Relaxed point defects in SAs2Sr4 (I-42d)

Each is one defect in a periodic cell, named by the atoms that it adds and removes. Nearby atoms may have rearranged, and its site needn't be the most stable one. Unless it was free, the lattice is the bulk crystal's, which may come from another functional.

One S vacancy (As16S7Sr32, charge +1, atomic moments summing to 0.2 μB), loosely relaxed in r2SCAN:
55
Lattice="-9.3489 9.3489 0 9.3489 9.3489 0 0 9.3489 -9.394" pbc="T T T"
Sr -2.891 19.358 -8.851
Sr -6.26 18.021 -8.831
Sr 2.902 18.046 -8.845
Sr 6.269 19.382 -8.838
As 5.956 16.373 -8.251
As 3.387 11.676 -8.229
As -3.446 16.379 -8.244
As 3.45 21.026 -8.222
Sr -2.921 13.403 -7.625
Sr -6.439 14.654 -7.618
Sr 2.949 14.681 -7.606
Sr -2.96 22.719 -7.606
S 0.007 14.046 -7.036
S -0.016 23.356 -7.03
Sr -0.644 16.971 -6.451
Sr 0.632 20.431 -6.472
Sr -0.656 7.581 -6.418
Sr 0.647 11.123 -6.442
As -2.319 10.568 -5.909
As -7.026 17.471 -5.911
As 2.348 17.465 -5.895
As -2.351 19.924 -5.895
Sr -5.291 11.091 -5.266
Sr 4.035 11.08 -5.277
Sr -4.044 16.957 -5.285
Sr 5.324 16.968 -5.297
S -4.667 14.026 -4.695
S 4.681 14.024 -4.696
Sr -1.735 13.402 -4.123
Sr 7.624 13.381 -4.111
Sr -7.598 14.654 -4.128
Sr 1.739 14.674 -4.12
As -1.229 7.005 -3.494
As -8.126 11.676 -3.507
As 1.229 11.702 -3.521
As -1.22 16.383 -3.481
Sr 1.768 18.048 -2.974
Sr -1.776 19.354 -2.975
Sr 1.726 8.711 -2.947
Sr -1.738 9.996 -2.942
S -4.657 9.339 -2.371
S 4.65 9.362 -2.377
Sr -4.029 6.398 -1.81
Sr -5.303 12.273 -1.775
Sr 4.024 12.311 -1.793
Sr -4.055 15.786 -1.795
As 2.326 5.901 -1.172
As 7.028 12.731 -1.162
As -2.321 12.791 -1.17
As 2.324 15.303 -1.163
Sr 0.684 3.084 -0.578
Sr 0.661 12.249 -0.566
Sr -0.677 15.611 -0.555
Sr -0.646 6.458 -0.541
S 0.006 9.353 0.001

One S vacancy (As16S7Sr32, charge -1, atomic moments summing to 0.2 μB), relaxed in r2SCAN:
55
Lattice="-9.3489 9.3489 0 9.3489 9.3489 0 0 9.3489 -9.394" pbc="T T T"
S 0.004 18.694 -9.39
Sr -6.457 18.119 -8.863
Sr 2.969 18.076 -8.844
Sr -2.956 19.323 -8.839
Sr 6.435 19.332 -8.81
As 3.454 11.71 -8.159
As -3.443 16.349 -8.234
As 5.901 16.36 -8.218
As 3.45 21.056 -8.223
Sr -2.927 13.373 -7.637
Sr -6.427 14.696 -7.638
Sr 2.927 14.677 -7.619
Sr -2.961 22.731 -7.625
S -0.021 23.384 -7.126
S -0.006 14.035 -7.037
Sr -0.64 16.977 -6.472
Sr 0.631 20.445 -6.521
Sr -0.655 7.608 -6.421
Sr 0.628 11.107 -6.42
As -7.012 17.461 -5.865
As 2.34 17.46 -5.914
As -2.341 19.93 -5.896
As -2.362 10.586 -5.826
Sr -5.323 11.124 -5.273
Sr -4.031 16.963 -5.293
Sr 5.316 16.99 -5.275
Sr 4.044 11.085 -5.249
S -4.667 14.038 -4.682
S 4.686 14.031 -4.676
Sr -1.75 13.385 -4.114
Sr 7.637 13.384 -4.129
Sr -7.586 14.676 -4.124
Sr 1.727 14.679 -4.132
As -8.117 11.725 -3.625
As -1.225 7.007 -3.489
As 1.238 11.695 -3.501
As -1.24 16.353 -3.536
Sr 1.791 18.09 -2.967
Sr -1.718 19.335 -2.969
Sr 1.73 8.707 -2.926
Sr -1.735 9.987 -2.908
S -4.641 9.329 -2.338
S 4.666 9.338 -2.349
Sr -4.029 6.407 -1.792
Sr 4.04 12.292 -1.776
Sr -4.033 15.75 -1.785
Sr -5.365 12.226 -1.747
As 2.343 5.893 -1.176
As -2.361 12.777 -1.178
As 7.03 12.764 -1.19
As 2.339 15.255 -1.191
Sr 0.665 2.843 -0.61
Sr -0.617 6.375 -0.551
Sr 0.622 12.318 -0.575
Sr -0.631 15.773 -0.562

One As vacancy (As15S8Sr32, charge +3), relaxed in r2SCAN:
55
Lattice="-9.3489 9.3489 0 9.3489 9.3489 0 0 9.3489 -9.394" pbc="T T T"
S 0.162 9.467 -9.278
Sr -6.318 17.863 -8.905
Sr 2.979 18.1 -8.854
Sr -2.745 19.229 -8.898
Sr 6.449 19.364 -8.842
As 5.96 16.411 -8.251
As -3.389 16.314 -8.208
As 3.427 21.036 -8.205
Sr -2.916 13.358 -7.605
Sr -6.384 14.623 -7.576
Sr 3.022 14.858 -7.528
Sr -2.76 22.844 -7.548
S 0.145 13.919 -7.142
S 0.061 23.409 -7.005
Sr -0.603 7.637 -6.473
Sr -0.614 16.881 -6.467
Sr 0.6 20.409 -6.516
Sr 0.466 11.035 -6.393
As -2.463 19.963 -5.973
As 2.384 8.302 -5.911
As 2.357 17.477 -5.88
As -2.413 10.562 -5.831
Sr -5.378 11.049 -5.345
Sr -4.012 16.954 -5.303
Sr 5.354 16.955 -5.316
Sr 4.01 10.979 -4.959
S 4.615 13.945 -5.02
S -4.712 14.01 -4.674
Sr -7.663 14.677 -4.156
Sr 7.577 13.388 -4.134
Sr 1.735 14.652 -4.116
Sr -1.771 13.38 -4.043
As 1.162 21.031 -3.573
As -1.232 7.011 -3.511
As 1.164 11.695 -3.497
As -1.216 16.366 -3.502
Sr -1.783 19.355 -3.01
Sr 1.672 8.706 -2.886
Sr -1.787 9.984 -2.907
Sr 1.726 18.08 -2.934
S 4.629 9.365 -2.359
Sr -5.345 12.4 -2.078
S -4.743 9.422 -2.039
Sr -4.029 15.774 -1.762
Sr -3.995 6.41 -1.745
Sr 3.962 12.313 -1.676
As 6.937 12.799 -1.215
As 2.362 15.239 -1.163
As 2.381 5.704 -1.124
As -2.46 12.747 -1.078
Sr 0.482 2.988 -0.676
Sr 0.605 12.317 -0.555
Sr -0.59 6.396 -0.546
Sr -0.595 15.847 -0.546
S 0.076 9.318 -0.043

One As vacancy (As15S8Sr32, charge -3), relaxed in r2SCAN:
55
Lattice="-9.3489 9.3489 0 9.3489 9.3489 0 0 9.3489 -9.394" pbc="T T T"
S 0.081 18.645 -9.374
Sr -6.431 18.226 -8.853
Sr -2.804 19.292 -8.865
Sr 6.402 19.341 -8.836
Sr 2.973 17.957 -8.747
As 5.902 16.343 -8.225
As -3.47 16.374 -8.248
As 3.439 21.027 -8.189
Sr -6.407 14.756 -7.669
Sr -3.004 13.387 -7.603
Sr 2.914 14.48 -7.585
Sr -2.787 22.745 -7.598
S -0.15 14.071 -7.101
S 0.065 23.409 -6.958
Sr -0.623 7.697 -6.501
Sr 0.604 11.232 -6.47
Sr 0.677 20.416 -6.491
Sr -0.634 16.964 -6.44
As 2.328 8.229 -5.899
As -2.368 10.561 -5.877
As -2.302 19.941 -5.896
As 2.351 17.411 -5.82
Sr 3.999 11.178 -5.41
Sr 5.338 16.944 -5.285
Sr -4.048 17.046 -5.299
Sr -5.305 11.14 -5.159
S -4.663 14.092 -4.754
S 4.755 14.035 -4.615
Sr 1.81 14.608 -4.177
Sr -7.577 14.662 -4.15
Sr -1.765 13.412 -4.122
Sr 7.653 13.388 -4.125
As -8.105 11.705 -3.573
As -1.187 7.026 -3.503
As 1.211 11.648 -3.478
As -1.277 16.355 -3.531
Sr 1.728 8.712 -2.887
Sr -1.726 10.017 -2.948
Sr -1.773 19.318 -2.928
Sr 1.732 18.086 -2.847
S 4.669 9.306 -2.341
S -4.65 9.366 -2.315
Sr -4.034 6.402 -1.801
Sr 4.006 12.238 -1.794
Sr -4.059 15.693 -1.787
Sr -5.387 12.18 -1.491
As 2.33 5.788 -1.151
As -2.303 12.784 -1.17
As 6.943 12.801 -1.19
As 2.33 15.258 -1.198
Sr 0.524 2.904 -0.672
Sr 0.658 12.291 -0.572
Sr -0.64 15.771 -0.596
Sr -0.628 6.371 -0.506
S -0.122 18.639 -0.161

One As vacancy (As15S8Sr32, charge -1, atomic moments summing to 0.5 μB), relaxed in r2SCAN:
55
Lattice="-9.3489 9.3489 0 9.3489 9.3489 0 0 9.3489 -9.394" pbc="T T T"
S 0.068 18.66 -9.39
Sr -6.424 18.173 -8.885
Sr -2.793 19.295 -8.851
Sr 2.971 17.992 -8.78
Sr 6.386 19.332 -8.823
As 5.899 16.346 -8.215
As -3.452 16.377 -8.25
As 3.436 21.038 -8.201
Sr -2.983 13.392 -7.619
Sr 2.924 14.552 -7.558
Sr -6.394 14.735 -7.647
Sr -2.805 22.773 -7.596
S -0.104 14.061 -7.085
S 0.055 23.413 -7.019
Sr -0.624 7.673 -6.486
Sr 0.65 20.426 -6.499
Sr 0.594 11.18 -6.422
Sr -0.636 16.952 -6.448
As 2.343 8.23 -5.91
As -2.365 10.582 -5.873
As -2.348 19.945 -5.895
As 2.339 17.438 -5.845
Sr 3.976 11.211 -5.404
Sr -4.045 17.038 -5.298
Sr 5.324 16.976 -5.268
Sr -5.318 11.125 -5.211
S -4.672 14.084 -4.772
S 4.754 14.055 -4.641
Sr 1.778 14.614 -4.176
Sr -1.768 13.402 -4.109
Sr 7.649 13.386 -4.108
Sr -7.589 14.659 -4.137
As 1.206 21.058 -3.589
As -1.174 7.017 -3.509
As 1.199 11.66 -3.468
As -1.263 16.363 -3.519
Sr 1.744 8.71 -2.91
Sr -1.712 9.996 -2.942
Sr 1.747 18.095 -2.871
Sr -1.781 19.325 -2.928
S -4.616 9.333 -2.389
S 4.658 9.3 -2.292
Sr -4.033 6.398 -1.805
Sr 4.014 12.254 -1.786
Sr -4.058 15.687 -1.777
Sr -5.391 12.159 -1.577
As -2.342 12.769 -1.154
As 6.974 12.775 -1.186
As 2.334 15.257 -1.195
As 2.34 5.779 -1.135
Sr 0.574 2.867 -0.638
Sr 0.652 12.303 -0.564
Sr -0.635 15.775 -0.584
Sr -0.62 6.364 -0.531
S 9.248 9.307 -0.013

One As vacancy (As15S8Sr32, charge +2, atomic moments summing to 0.2 μB), loosely relaxed in r2SCAN:
55
Lattice="-9.3489 9.3489 0 9.3489 9.3489 0 0 9.3489 -9.394" pbc="T T T"
S 0.083 9.418 -9.316
Sr -6.344 17.996 -8.869
Sr -2.783 19.272 -8.882
Sr 2.965 18.071 -8.839
Sr 6.433 19.352 -8.834
As -3.409 16.338 -8.216
As 5.933 16.386 -8.247
As 3.432 21.038 -8.206
Sr -2.933 13.37 -7.611
Sr -6.395 14.657 -7.592
Sr 2.99 14.731 -7.567
Sr -2.795 22.802 -7.565
S 0.072 13.962 -7.114
S 0.044 23.397 -7.003
Sr -0.616 7.632 -6.467
Sr -0.618 16.915 -6.466
Sr 0.617 20.412 -6.498
Sr 0.527 11.056 -6.434
As 2.361 17.449 -5.879
As -6.983 17.583 -5.903
As -2.418 19.942 -5.938
As -2.384 10.57 -5.848
Sr -5.351 11.062 -5.301
Sr -4.024 16.95 -5.283
Sr 5.347 16.955 -5.298
Sr 4.002 11.022 -5.107
S 4.637 13.973 -4.952
S -4.701 14.003 -4.644
Sr -1.763 13.384 -4.064
Sr 7.579 13.39 -4.129
Sr -7.64 14.681 -4.142
Sr 1.739 14.656 -4.111
As -1.234 7.011 -3.507
As 1.187 11.685 -3.516
As -1.217 16.365 -3.508
As 1.178 21.035 -3.546
Sr -1.769 19.348 -2.98
Sr 1.702 8.698 -2.901
Sr -1.78 9.984 -2.917
Sr 1.73 18.072 -2.936
S 4.642 9.373 -2.39
S -4.719 9.395 -2.11
Sr -5.357 12.358 -1.927
Sr -4.013 6.413 -1.763
Sr -4.038 15.778 -1.786
Sr 3.987 12.306 -1.722
As 6.966 12.796 -1.202
As 2.359 15.264 -1.162
As 2.368 5.776 -1.138
As -2.416 12.766 -1.109
Sr 0.537 2.97 -0.62
Sr -0.597 6.395 -0.551
Sr 0.621 12.313 -0.57
Sr -0.607 15.813 -0.554
S 0.057 9.329 -0.04

One As vacancy (As15S8Sr32, charge -2, atomic moments summing to 0.3 μB), loosely relaxed in r2SCAN:
55
Lattice="-9.3489 9.3489 0 9.3489 9.3489 0 0 9.3489 -9.394" pbc="T T T"
S 0.087 18.649 -9.373
Sr -6.414 18.204 -8.858
Sr -2.78 19.265 -8.85
Sr 2.984 17.991 -8.776
Sr 6.364 19.327 -8.835
As -3.45 16.364 -8.254
As 5.9 16.349 -8.211
As 3.444 21.041 -8.203
Sr -6.379 14.742 -7.653
Sr -3.004 13.396 -7.608
Sr 2.891 14.511 -7.58
Sr -2.791 22.785 -7.612
S -0.146 14.082 -7.057
S 0.071 23.417 -7.022
Sr -0.634 7.674 -6.491
Sr 0.683 20.427 -6.488
Sr 0.559 11.215 -6.409
Sr -0.637 16.956 -6.437
As 2.333 8.23 -5.904
As -2.377 10.577 -5.873
As -2.318 19.954 -5.885
As 2.344 17.435 -5.835
Sr 3.979 11.247 -5.56
Sr 5.326 16.967 -5.266
Sr -4.044 17.069 -5.31
Sr -5.318 11.156 -5.176
S -4.668 14.112 -4.788
S 4.748 14.057 -4.594
Sr 1.771 14.62 -4.174
Sr -1.776 13.426 -4.126
Sr 7.654 13.389 -4.119
Sr -7.576 14.655 -4.141
As -8.133 11.711 -3.571
As -1.16 7.014 -3.512
As 1.197 11.66 -3.47
As -1.272 16.367 -3.523
Sr 1.751 8.718 -2.896
Sr -1.714 9.985 -2.938
Sr 1.735 18.087 -2.862
Sr -1.783 19.308 -2.909
S -4.618 9.318 -2.422
S 4.663 9.282 -2.273
Sr -4.02 6.396 -1.812
Sr 4.018 12.23 -1.815
Sr -4.045 15.679 -1.779
Sr -5.373 12.129 -1.438
As -2.319 12.762 -1.167
As 6.966 12.77 -1.19
As 2.338 15.25 -1.2
As 2.338 5.79 -1.141
Sr 0.546 2.846 -0.641
Sr 0.676 12.293 -0.56
Sr -0.644 15.778 -0.596
Sr -0.639 6.358 -0.531
S 9.21 9.297 -0.067

One interstitial S atom (As16S9Sr32, charge -2), relaxed in r2SCAN:
57
Lattice="-9.3489 9.3489 0 9.3489 9.3489 0 0 9.3489 -9.394" pbc="T T T"
S 9.343 18.69 -9.387
Sr 2.914 18.062 -9.003
Sr -6.308 18.109 -8.858
Sr 6.405 19.328 -8.773
Sr -2.771 19.33 -8.696
As 5.936 16.342 -8.427
As -3.435 16.321 -8.15
As 3.349 11.747 -8.131
As 3.473 20.982 -8.143
Sr 2.812 14.708 -7.664
Sr -3.022 13.322 -7.567
Sr -3.002 22.724 -7.61
Sr -6.437 14.62 -7.55
S -0.111 13.948 -7.153
S -0.033 23.338 -6.965
Sr -0.56 7.606 -6.488
Sr 0.63 11.113 -6.492
Sr 0.659 20.342 -6.488
Sr -0.782 16.819 -6.42
As 2.037 17.421 -6.301
As -6.999 17.452 -5.892
As -2.329 10.494 -5.837
As -2.313 19.89 -5.79
Sr 5.543 16.717 -5.523
Sr -4.071 16.934 -5.264
Sr 4.038 11.076 -5.249
Sr -5.386 10.663 -5.129
S 4.806 13.906 -4.916
S -4.644 13.972 -4.68
Sr -1.632 13.367 -4.116
Sr 7.666 13.35 -4.123
Sr -7.579 14.608 -4.141
Sr 2.035 14.86 -4.1
S 3.732 17.235 -3.668
As 1.297 11.789 -3.586
As -1.182 6.98 -3.54
As -8.102 11.648 -3.523
As -1.315 16.369 -3.471
Sr 1.647 8.741 -2.978
Sr -1.9 19.348 -2.859
Sr -1.774 9.985 -2.841
Sr 1.314 18.028 -2.828
S 4.585 9.354 -2.389
Sr -4.06 15.727 -1.893
Sr -4.079 6.598 -1.753
Sr -5.27 12.325 -1.673
Sr 4.02 12.322 -1.7
S -4.351 9.662 -1.569
As 2.322 5.871 -1.234
As 6.986 12.756 -1.169
As -2.267 12.89 -1.159
As 2.283 15.126 -1.031
Sr 0.629 2.935 -0.579
Sr -0.627 6.415 -0.551
Sr 0.664 12.307 -0.613
Sr -0.676 15.696 -0.522
S 0.001 9.391 -0.31

One interstitial S atom (As16S9Sr32, charge -1, atomic moments summing to 0.5 μB), relaxed in r2SCAN:
57
Lattice="-9.3489 9.3489 0 9.3489 9.3489 0 0 9.3489 -9.394" pbc="T T T"
S 0.012 9.324 -9.312
Sr 2.955 18.041 -8.973
Sr -6.303 18.092 -8.782
Sr 6.419 19.319 -8.795
Sr -2.823 19.322 -8.732
As 5.921 16.324 -8.435
As -3.44 16.305 -8.204
As 3.457 20.981 -8.158
As 3.388 11.726 -8.123
Sr 2.856 14.662 -7.663
Sr -2.993 13.327 -7.593
Sr -6.411 14.618 -7.571
Sr -2.992 22.703 -7.603
S -0.079 13.973 -7.122
S -0.019 23.343 -6.984
Sr -0.508 7.613 -6.513
Sr 0.638 11.117 -6.475
Sr -0.735 16.861 -6.463
Sr 0.638 20.385 -6.476
As 2.169 17.365 -6.175
As -2.322 10.499 -5.842
As -6.972 17.437 -5.847
As -2.328 19.889 -5.82
Sr 5.636 16.743 -5.549
Sr -4.037 16.922 -5.296
Sr -5.349 10.827 -5.169
Sr 4.037 11.078 -5.222
S 4.78 13.953 -4.826
S -4.646 13.965 -4.682
Sr -1.65 13.365 -4.119
Sr 7.663 13.357 -4.111
Sr -7.58 14.61 -4.128
Sr 1.947 14.822 -4.088
S 3.598 17.426 -3.957
As -1.189 6.995 -3.553
As 1.274 11.767 -3.556
As -8.125 11.641 -3.516
As -1.276 16.374 -3.489
Sr 1.658 8.726 -2.946
Sr -1.902 19.349 -2.899
Sr -1.774 9.977 -2.842
Sr 1.319 18.05 -2.65
S 4.593 9.356 -2.355
Sr -4.163 6.621 -1.873
Sr -4.076 15.724 -1.908
S -4.456 9.564 -1.65
Sr -5.293 12.304 -1.676
Sr 4.026 12.33 -1.704
As 2.31 5.868 -1.211
As 7 12.741 -1.173
As -2.289 12.833 -1.162
As 2.282 15.18 -1.06
Sr 0.63 2.936 -0.564
Sr -0.675 6.388 -0.578
Sr 0.662 12.284 -0.589
Sr -0.708 15.657 -0.526
S 0.01 9.351 -0.175

One interstitial As atom (As17S8Sr32, charge +1), loosely relaxed in r2SCAN:
57
Lattice="-9.3489 9.3489 0 9.3489 9.3489 0 0 9.3489 -9.394" pbc="T T T"
S -0.01 18.715 -9.217
Sr -6.357 18.028 -8.939
Sr 2.969 18.061 -8.853
Sr 6.396 19.345 -8.917
Sr -3.057 19.443 -8.454
As -3.394 16.411 -8.321
As 5.937 16.395 -8.27
As 3.493 11.69 -8.196
As 3.544 21.013 -8.199
Sr -6.373 14.642 -7.658
Sr 2.964 14.681 -7.664
Sr -2.893 13.442 -7.626
Sr -2.91 22.823 -7.576
S 0.036 14.028 -7.187
S 0.044 23.334 -7.084
Sr 0.756 11.083 -6.702
Sr -0.495 7.566 -6.629
Sr -0.595 16.946 -6.488
Sr 0.641 20.41 -6.515
As -6.872 17.376 -5.966
As -2.417 10.643 -5.94
As 2.364 17.459 -5.904
As -2.299 19.96 -5.729
Sr -3.957 16.904 -5.29
Sr 5.353 16.99 -5.316
Sr -5.387 11.063 -5.204
Sr 4.077 11.104 -5.223
S -4.612 13.976 -4.675
S 4.741 14.058 -4.718
As -0.706 9.73 -4.46
Sr -7.523 14.647 -4.196
Sr 1.773 14.705 -4.195
Sr 7.682 13.358 -4.145
Sr -1.692 13.2 -4.028
As -1.277 7.09 -3.589
As -8.116 11.698 -3.56
As 1.327 11.762 -3.65
As -1.219 16.292 -3.545
Sr 1.758 8.73 -3.05
Sr 1.653 18.038 -2.977
Sr -1.723 19.304 -2.874
S -4.883 9.311 -2.374
S 4.683 9.349 -2.333
Sr -2.068 9.747 -2.014
Sr -4.091 6.356 -1.855
Sr -5.315 12.299 -1.756
Sr 4.068 12.276 -1.783
Sr -4.027 15.747 -1.821
As 2.345 5.916 -1.236
As 7.031 12.837 -1.202
As 2.323 15.18 -1.203
As -2.334 12.749 -1.089
Sr 0.656 2.983 -0.643
Sr -0.605 6.38 -0.556
Sr 0.685 12.298 -0.598
Sr -0.636 15.714 -0.614
S 0.017 18.699 -0.031

One interstitial As atom (As17S8Sr32, charge +3), loosely relaxed in r2SCAN:
57
Lattice="-9.3489 9.3489 0 9.3489 9.3489 0 0 9.3489 -9.394" pbc="T T T"
S -0.056 18.7 -9.372
S 9.316 18.69 -9.391
Sr -6.408 18.023 -8.889
Sr 6.376 19.335 -8.864
Sr 2.96 18.04 -8.758
Sr -3.041 19.363 -8.593
As -3.525 16.381 -8.26
As 3.449 11.681 -8.196
As 5.886 16.364 -8.238
As 3.554 20.984 -8.165
Sr 2.913 14.671 -7.657
Sr -2.96 13.453 -7.641
Sr -6.408 14.6 -7.633
Sr -2.99 22.737 -7.615
S -0.033 14.031 -7.107
S -0.005 23.244 -7.095
Sr 8.79 16.741 -6.897
Sr 0.698 11.161 -6.826
Sr -0.66 16.947 -6.485
Sr 0.608 20.36 -6.491
As -6.996 17.412 -5.876
As 2.31 17.427 -5.865
As -2.367 19.931 -5.79
As -2.384 10.502 -5.705
Sr -4.005 16.921 -5.254
Sr 5.292 16.943 -5.294
Sr -5.418 11.051 -5.162
Sr 4.016 11.052 -5.234
S -4.667 13.976 -4.753
As -0.382 9.392 -4.733
S 4.665 14.012 -4.657
Sr 7.623 13.33 -4.207
Sr -7.564 14.637 -4.19
Sr 1.711 14.66 -4.222
Sr -1.768 13.346 -4.121
As -1.196 7.181 -3.63
As 1.061 11.587 -3.599
As -1.266 16.34 -3.571
As 1.192 21.026 -3.567
Sr 1.653 18.021 -2.948
Sr -1.755 19.325 -2.894
Sr 1.86 8.654 -2.769
Sr -2.019 10.022 -2.356
S -4.836 9.321 -2.303
S 4.69 9.364 -2.274
Sr -4.163 6.384 -1.811
Sr -4.07 15.742 -1.796
Sr -5.365 12.3 -1.75
Sr 4.07 12.278 -1.744
As -2.332 3.563 -1.222
As 2.294 5.893 -1.215
As -2.381 12.83 -1.157
As 2.259 15.103 -1.221
Sr 0.622 3.005 -0.697
Sr -0.696 15.672 -0.732
Sr -0.67 6.414 -0.523
Sr 0.624 12.283 -0.505

One interstitial As atom (As17S8Sr32, charge -1), loosely relaxed in r2SCAN:
57
Lattice="-9.3489 9.3489 0 9.3489 9.3489 0 0 9.3489 -9.394" pbc="T T T"
S 0.082 18.701 -9.389
Sr -5.868 18.088 -9.049
Sr 2.997 18.094 -8.8
Sr 6.508 19.295 -8.814
Sr -2.74 19.368 -8.837
As 3.509 11.716 -8.216
As -3.364 16.37 -8.226
As 5.826 16.356 -8.178
As 3.401 21.121 -8.176
As -8.416 17.873 -7.938
Sr -6.655 14.85 -7.695
Sr -3.057 13.363 -7.604
Sr 2.909 14.653 -7.628
Sr -2.997 22.72 -7.606
S -0.026 13.993 -7.05
S -0.094 23.305 -6.91
Sr 0.637 20.42 -6.494
Sr 0.62 11.061 -6.409
Sr -0.654 16.934 -6.439
Sr -0.969 7.399 -6.182
As 2.29 17.458 -5.893
As -2.351 19.914 -5.929
As -2.391 10.563 -5.826
As -6.995 17.403 -5.762
Sr 4.035 11.052 -5.277
Sr -4.038 16.876 -5.274
Sr -5.35 11.121 -5.246
Sr 5.164 16.969 -5.207
S 4.705 13.995 -4.716
S -4.652 14.004 -4.586
Sr 1.736 14.632 -4.178
Sr -1.737 13.347 -4.109
Sr 7.661 13.346 -4.102
Sr -7.579 14.645 -4.108
As -8.088 11.713 -3.581
As -1.276 16.291 -3.562
As 1.234 11.657 -3.51
As -1.253 6.973 -3.289
Sr -1.873 19.289 -3.044
Sr -1.755 9.977 -2.906
Sr 1.645 18.054 -2.939
Sr 1.687 8.681 -2.831
S -4.675 9.335 -2.423
S 4.624 9.314 -2.322
Sr -3.969 6.298 -1.801
Sr -5.303 12.313 -1.773
Sr 4.018 12.263 -1.751
Sr -3.999 15.743 -1.759
As 2.393 15.173 -1.297
As 2.364 5.882 -1.164
As 6.988 12.789 -1.151
As -2.309 12.766 -1.15
S -0.288 18.756 -0.766
Sr 0.64 2.825 -0.609
Sr 0.663 12.304 -0.604
Sr -0.55 15.865 -0.481
Sr -0.583 6.344 -0.424

One interstitial As atom (As17S8Sr32, charge -3), loosely relaxed in r2SCAN:
57
Lattice="-9.3489 9.3489 0 9.3489 9.3489 0 0 9.3489 -9.394" pbc="T T T"
S -0.043 18.707 -9.365
Sr 2.877 18.05 -8.909
Sr -6.694 18.158 -8.829
Sr -3.03 19.292 -8.72
Sr 6.173 19.328 -8.674
As -0.39 9.554 -8.337
As 3.382 21.063 -8.252
As 5.788 16.306 -8.206
As 3.465 11.713 -8.118
As -3.386 16.268 -8.122
Sr -2.846 13.325 -7.601
Sr -6.403 14.726 -7.583
Sr 2.907 14.652 -7.605
Sr -2.942 22.747 -7.608
S -0.021 23.38 -7.076
S -0.013 14.038 -6.954
Sr 0.588 20.443 -6.546
Sr -0.695 16.94 -6.41
Sr -0.66 7.588 -6.277
Sr 0.57 11.176 -6.247
As 2.31 17.377 -6.073
As -2.35 19.94 -5.814
As 2.379 8.102 -5.736
As -2.528 10.561 -5.596
Sr -5.38 11.33 -5.379
Sr 5.321 16.949 -5.313
Sr 4.024 11.071 -5.21
Sr -4.035 16.939 -5.217
S -4.713 14.08 -4.677
S 4.659 14.028 -4.64
Sr 7.637 13.36 -4.084
Sr 1.651 14.705 -4.062
Sr -7.6 14.754 -4.091
Sr -1.843 13.312 -4.041
As -8.004 11.817 -3.721
As -1.399 16.231 -3.558
As -1.269 6.983 -3.367
As 1.241 11.712 -3.374
Sr 2.39 18.236 -3.31
Sr 1.689 8.731 -2.87
Sr -1.691 19.234 -2.904
Sr -1.799 9.965 -2.746
S 4.638 9.343 -2.276
S -4.555 9.308 -1.827
Sr 4.007 12.318 -1.781
Sr -4.033 15.734 -1.758
Sr -4.017 6.378 -1.669
Sr -5.336 12.279 -1.697
S 0.613 18.56 -1.474
As 2.328 5.889 -1.151
As 6.992 12.794 -1.172
As -2.388 12.778 -1.114
As 2.387 15.164 -1.148
Sr 0.583 2.642 -0.591
Sr -0.607 6.335 -0.471
Sr 0.592 12.427 -0.506
Sr -0.531 16.1 -0.546

One interstitial As atom (As17S8Sr32, charge +2, atomic moments summing to 0.5 μB), loosely relaxed in r2SCAN:
57
Lattice="-9.3489 9.3489 0 9.3489 9.3489 0 0 9.3489 -9.394" pbc="T T T"
S 9.314 18.694 -9.382
S -0.067 18.712 -9.343
Sr -6.402 18.023 -8.9
Sr 6.368 19.338 -8.851
Sr 2.933 18.05 -8.829
Sr -3.058 19.373 -8.577
As -3.466 16.367 -8.278
As 5.905 16.364 -8.268
As 3.443 11.681 -8.181
As 3.542 20.991 -8.173
Sr 2.904 14.673 -7.657
Sr -2.942 13.432 -7.636
Sr -6.382 14.618 -7.638
Sr -2.977 22.754 -7.599
S -0.022 13.992 -7.124
S 0.018 23.218 -7.101
Sr -0.474 7.367 -6.901
Sr 0.709 11.07 -6.667
Sr -0.646 16.925 -6.5
Sr 0.606 20.35 -6.5
As -6.939 17.372 -5.912
As 2.318 17.447 -5.889
As -2.355 19.918 -5.78
As -2.488 10.56 -5.708
Sr -3.995 16.915 -5.283
Sr 5.306 16.955 -5.338
Sr -5.451 11.06 -5.167
Sr 4.04 11.081 -5.215
As -0.657 9.278 -4.722
S -4.651 13.978 -4.719
S 4.694 14.033 -4.693
Sr 7.633 13.307 -4.195
Sr -7.542 14.633 -4.189
Sr 1.752 14.68 -4.194
Sr -1.733 13.322 -4.089
As -1.303 7.087 -3.659
As 1.213 11.718 -3.566
As -1.255 16.341 -3.574
As 1.182 21.028 -3.549
Sr 1.779 8.726 -2.935
Sr 1.658 18.028 -2.949
Sr -1.77 19.322 -2.877
S -4.838 9.332 -2.278
S 4.661 9.361 -2.291
Sr -2 10.013 -2.301
Sr -4.149 6.391 -1.828
Sr 4.05 12.282 -1.755
Sr -4.084 15.755 -1.82
Sr -5.361 12.302 -1.743
As 2.285 5.911 -1.225
As 7.014 12.893 -1.221
As 2.273 15.171 -1.193
As -2.378 12.833 -1.136
Sr -0.702 15.683 -0.726
Sr 0.614 2.982 -0.635
Sr -0.666 6.411 -0.539
Sr 0.644 12.305 -0.522
